Relaxed surfaces of NiSiLi2 (P63/mmc)

Miller indices refer to the conventional cell with roughly a = 4.0 Å, c = 7.5 Å. A slab's termination, or an adsorbate's site, needn't be the most stable one. Unless it was free, the lattice is the bulk crystal's, which may come from another functional.

A (0001) slab (4 Li, 2 Ni and 2 Si atoms), relaxed in RPBE:
8
Lattice="3.9729 0 0 -1.9865 3.4407 0 0 0 21.2038" pbc="T T F"
Li 1.986 1.147 7.19
Si 0 2.294 8.478
Ni 0 0 8.632
Li 1.986 1.147 9.963
Li 0 2.294 11.241
Ni 0 0 12.572
Si 1.986 1.147 12.726
Li 0 2.294 14.013

A (0001) slab with H added as an adsorbate (1 H, 12 Li, 6 Ni and 6 Si atoms), relaxed in RPBE with the first 12 atoms held:
25
Lattice="0 6.8813 0 -5.9594 3.4407 0 0 0 21.2038" pbc="T T F"
Li -1.986 1.147 5.94
Li -3.973 4.588 5.94
Li 0 4.588 5.94
Si -3.973 2.294 7.228
Si 0 2.294 7.228
Si -1.986 5.734 7.228
Ni 0 0 7.382
Ni -1.986 3.441 7.382
Ni -3.973 6.881 7.382
Li -1.986 1.147 8.713
Li -3.973 4.588 8.713
Li 0 4.588 8.713
Li 0 2.233 10.046
Li -4.026 2.324 10.046
Li -1.934 5.765 10.046
Ni -1.986 3.441 11.347
Ni -3.973 6.881 11.347
Si -2.023 1.168 11.476
Si 0 4.546 11.476
Si -3.937 4.609 11.476
Ni 0 0 11.61
Li -3.999 2.309 12.833
Li 0 2.263 12.833
Li -1.96 5.75 12.833
H 0 0 13.145

A (0001) slab with H added as an adsorbate (1 H, 12 Li, 6 Ni and 6 Si atoms), relaxed in RPBE with the first 12 atoms held:
25
Lattice="0 6.8813 0 -5.9594 3.4407 0 0 0 21.2038" pbc="T T F"
Li -1.986 1.147 5.94
Li -3.973 4.588 5.94
Li 0 4.588 5.94
Si -3.973 2.294 7.228
Si 0 2.294 7.228
Si -1.986 5.734 7.228
Ni 0 0 7.382
Ni -1.986 3.441 7.382
Ni -3.973 6.881 7.382
Li -1.986 1.147 8.713
Li -3.973 4.588 8.713
Li 0 4.588 8.713
Li -4.057 2.342 10.015
Li -0.016 2.274 9.981
Li -1.978 5.758 9.981
Ni -1.98 3.471 11.281
Ni -3.996 6.86 11.281
Si -2.062 1.19 11.442
Ni -0.053 0.03 11.49
Si -3.983 4.579 11.455
Si -5.957 8.041 11.455
H -0.933 0.539 12.726
Li -3.987 2.302 12.747
Li -0.006 2.352 12.753
Li -2.04 5.711 12.753

A (0001) slab with CO added as an adsorbate (1 C, 12 Li, 6 Ni, 1 O and 6 Si atoms), relaxed in RPBE with the first 12 atoms held:
26
Lattice="0 6.8813 0 -5.9594 3.4407 0 0 0 21.2038" pbc="T T F"
Li -1.986 1.147 5.94
Li -3.973 4.588 5.94
Li 0 4.588 5.94
Si -3.973 2.294 7.228
Si 0 2.294 7.228
Si -1.986 5.734 7.228
Ni 0 0 7.382
Ni -1.986 3.441 7.382
Ni -3.973 6.881 7.382
Li -1.986 1.147 8.713
Li -3.973 4.588 8.713
Li 0 4.588 8.713
Li -4.07 2.349 10.089
Li -5.959 5.623 10.095
Li -1.89 5.789 10.094
Ni -1.987 3.439 11.348
Ni -3.972 6.882 11.348
Si -2.02 1.166 11.486
Si -0.001 4.544 11.483
Si -3.937 4.609 11.484
Ni -5.959 10.321 11.928
Li -3.893 2.247 12.875
Li -2.064 5.686 12.868
Li -5.957 5.825 12.868
C 0 0.001 13.669
O -0.006 0.007 14.857

A (0001) slab (12 Li, 6 Ni and 6 Si atoms), relaxed in RPBE with the first 12 atoms held:
24
Lattice="0 6.8813 0 -5.9594 3.4407 0 0 0 21.2038" pbc="T T F"
Li -1.986 1.147 5.94
Li -3.973 4.588 5.94
Li 0 4.588 5.94
Si -3.973 2.294 7.228
Si 0 2.294 7.228
Si -1.986 5.734 7.228
Ni 0 0 7.382
Ni -1.986 3.441 7.382
Ni -3.973 6.881 7.382
Li -1.986 1.147 8.713
Li -3.973 4.588 8.713
Li 0 4.588 8.713
Li -3.971 2.292 9.943
Li 0 2.296 9.945
Li -1.989 5.733 9.944
Ni -1.987 3.441 11.238
Ni -3.973 6.881 11.238
Ni 0 6.881 11.23
Si -1.985 1.146 11.43
Si -3.975 4.587 11.43
Si 0 4.588 11.429
Li -3.971 2.292 12.697
Li 0 2.296 12.696
Li -1.989 5.733 12.697
